Relaxed structures from a DFT study of the aqueous cleavage of the Si-N bond of Si(NHSiH3)2(NH2)-NHSiH3 (a cluster model of silicon nitride) by HF2⁻; 3 further explicit waters

They can include metastable forms and fragments. Learned potentials proposed many of the starting structures.

The reactants' complex (2 F, 21 H, 4 N, 3 O and 4 Si atoms, charge -1, singlet), relaxed in B3LYP-D4 in a continuum of water:
34
pbc="F F F"
N -0.608 -0.794 1.549
Si -0.455 -0.559 -0.249
N 0.534 -1.805 -0.844
Si 0.225 -2.838 -2.197
N 0.211 0.986 -0.454
Si 1.47 1.43 -1.548
N -2.016 -0.644 -0.929
Si -2.784 0.618 -1.839
F -0.412 2.925 1.431
F 1.781 -0.534 2.585
O 1.852 2.134 2.56
O 3.143 -1.581 0.653
O -2.153 1.406 2.473
H 0.349 -0.729 2.023
H -1.214 -0.054 1.978
H 1.466 -1.885 -0.41
H -0.964 -3.702 -1.978
H 1.418 -3.699 -2.384
H -0.015 -2.072 -3.448
H -1.019 -1.701 1.796
H 1.259 0.794 -2.872
H 1.454 2.906 -1.703
H 2.828 1.035 -1.081
H -2.569 -1.49 -0.785
H -3.023 1.838 -1.026
H -4.089 0.089 -2.304
H -1.973 1.016 -3.017
H 3.518 -0.841 0.152
H 1 2.424 2.143
H 1.822 1.147 2.557
H 2.657 -1.153 1.415
H -0.067 1.732 0.218
H -2.14 1.535 3.432
H -1.484 2.066 2.102

The products' complex (2 F, 21 H, 4 N, 3 O and 4 Si atoms, charge -1, singlet), relaxed in B3LYP-D4 in a continuum of water:
34
pbc="F F F"
N 1.49 2.525 -0.494
Si 0.677 1.138 0.213
N -0.811 0.608 -0.539
Si -2.377 1.267 -0.261
N 1.286 0.317 1.623
Si 0.876 0.63 3.262
N -1.059 -2.293 0.629
Si 0.203 -3.047 1.544
F -0.269 2.193 1.25
F 1.623 0.075 -0.832
O 0.21 2.91 -2.961
O 0.873 -0.907 -3.215
O -0.908 -2.873 -2.181
H 2.44 2.37 -0.827
H 1.46 3.39 0.045
H -0.729 0.012 -1.359
H -3.308 0.593 -1.209
H -2.492 2.73 -0.508
H -2.886 1.008 1.111
H 1.984 -0.405 1.46
H -0.561 0.401 3.573
H 1.667 -0.304 4.11
H 1.203 2.009 3.718
H -2.016 -2.512 0.91
H -0.094 -4.502 1.594
H 0.35 -2.571 2.947
H 1.493 -2.831 0.848
H 0.419 -0.18 -3.668
H -0.349 2.125 -3.063
H 0.643 2.786 -2.067
H -0.98 -1.28 0.475
H 1.203 -0.509 -2.379
H -0.314 -2.179 -2.539
H -0.951 -2.697 -1.208

An intermediate (2 F, 21 H, 4 N, 3 O and 4 Si atoms, charge -1, singlet), relaxed in B3LYP-D4 in a continuum of water:
34
pbc="F F F"
N -0.886 1.373 0.68
Si 0.329 0.462 -0.592
N 1.465 0.169 0.689
Si 2.926 -0.728 0.557
N -0.912 -0.734 -0.926
Si -0.894 -1.833 -2.261
N 0.424 1.911 -1.556
Si 1.371 2.125 -2.979
F 1.392 -0.344 -1.729
F -1.656 -0.312 2.8
O 0.619 0.584 3.73
O -0.678 -2.443 1.542
O -3.782 -0.642 1.274
H -0.44 2.189 1.109
H -1.738 1.717 0.227
H 1.208 0.415 1.647
H 3.929 -0.109 -0.349
H 3.533 -0.779 1.917
H 2.745 -2.135 0.106
H -1.843 -0.565 -0.546
H -0.691 -1.19 -3.586
H -2.227 -2.497 -2.29
H 0.133 -2.895 -2.113
H -0.093 2.736 -1.258
H 1.168 3.53 -3.429
H 0.978 1.241 -4.107
H 2.831 1.938 -2.765
H -1.189 0.756 1.459
H 0.49 1.529 3.895
H -0.268 0.255 3.427
H -0.614 -2.017 0.664
H -3.608 -1.465 0.794
H -2.997 -0.534 1.871
H -1.026 -1.704 2.099

The products' complex (2 F, 21 H, 4 N, 3 O and 4 Si atoms, charge -1, singlet), relaxed in B3LYP-D4 in a continuum of water:
34
pbc="F F F"
N 1.497 2.543 -0.489
Si 0.684 1.144 0.195
N -0.797 0.615 -0.571
Si -2.37 1.253 -0.286
N 1.285 0.312 1.603
Si 0.882 0.629 3.244
N -1.075 -2.274 0.642
Si 0.17 -3.041 1.571
F -0.274 2.186 1.234
F 1.641 0.095 -0.852
O 0.198 2.979 -2.933
O 0.926 -0.998 -3.198
O -0.921 -2.893 -2.157
H 2.446 2.392 -0.83
H 1.471 3.396 0.066
H -0.708 0.019 -1.391
H -3.293 0.579 -1.242
H -2.501 2.717 -0.516
H -2.877 0.973 1.083
H 1.985 -0.407 1.439
H -0.554 0.4 3.561
H 1.677 -0.303 4.09
H 1.21 2.009 3.695
H -2.037 -2.468 0.923
H -0.153 -4.49 1.632
H 0.319 -2.555 2.97
H 1.466 -2.853 0.877
H 0.495 -0.293 -3.703
H -0.43 2.245 -3.002
H 0.641 2.839 -2.047
H -0.973 -1.266 0.474
H 1.237 -0.558 -2.375
H -0.301 -2.223 -2.516
H -0.966 -2.704 -1.187

An intermediate (2 F, 21 H, 4 N, 3 O and 4 Si atoms, charge -1, singlet), relaxed in B3LYP-D4 in a continuum of water:
34
pbc="F F F"
N -1.44 -0.396 0.999
Si -0.217 -0.676 -0.474
N 0.783 -1.705 0.481
Si 2.297 -2.398 0.016
N -1.505 -1.12 -1.534
Si -1.364 -1.66 -3.172
N 0.171 1.135 -0.41
Si 0.971 1.922 -1.812
F 0.909 -0.833 -1.798
F -2.125 2.226 0.164
O -1.614 2.766 2.712
O 1.823 1.471 1.865
O -0.136 0.581 3.212
H -2.003 -1.228 1.197
H -0.955 -0.123 1.9
H 0.507 -1.885 1.444
H 3.331 -1.385 -0.32
H 2.788 -3.174 1.187
H 2.191 -3.332 -1.134
H -2.451 -1.143 -1.158
H -0.852 -0.62 -4.099
H -2.735 -2.03 -3.617
H -0.5 -2.86 -3.32
H -0.742 1.66 -0.193
H 0.905 3.377 -1.54
H 0.217 1.611 -3.039
H 2.381 1.496 -1.884
H -2.084 0.381 0.781
H -1.831 2.606 1.759
H -1.072 1.967 2.972
H 2.497 0.779 1.791
H 0.782 1.295 0.436
H -0.021 0.218 4.1
H 1.094 1.079 2.489

An intermediate (2 F, 21 H, 4 N, 3 O and 4 Si atoms, charge -1, singlet), relaxed in B3LYP-D4 in a continuum of water:
34
pbc="F F F"
N 1.315 -1.048 -0.384
Si 0.552 0.488 -0.026
N 0.261 0.95 1.635
Si 1.189 2.125 2.506
N 0.04 1.494 -1.348
Si 0.97 2.745 -2.086
N -1.234 -0.501 -0.102
Si -2.779 0.261 0.37
F 2.077 1.315 0.003
F -0.685 -2.89 1.056
O 0.525 -1.929 -2.882
O -0.974 -3.86 -1.387
O 0.634 -1.767 3.019
H 0.925 -1.867 0.086
H 2.327 -1.054 -0.269
H -0.649 0.765 2.053
H 2.566 1.66 2.808
H 1.292 3.442 1.826
H 0.49 2.343 3.801
H -0.872 1.348 -1.772
H 1.329 3.851 -1.161
H 0.126 3.324 -3.167
H 2.231 2.269 -2.715
H -1.103 -1.397 0.434
H -2.938 1.517 -0.39
H -3.889 -0.671 0.069
H -2.715 0.526 1.823
H 0.87 -1.542 -2.022
H -0.026 -1.229 -3.263
H 0.678 -0.859 2.662
H -0.86 -3.52 -0.463
H -0.5 -3.21 -1.948
H 0.135 -2.257 2.311
H -1.305 -0.823 -1.076
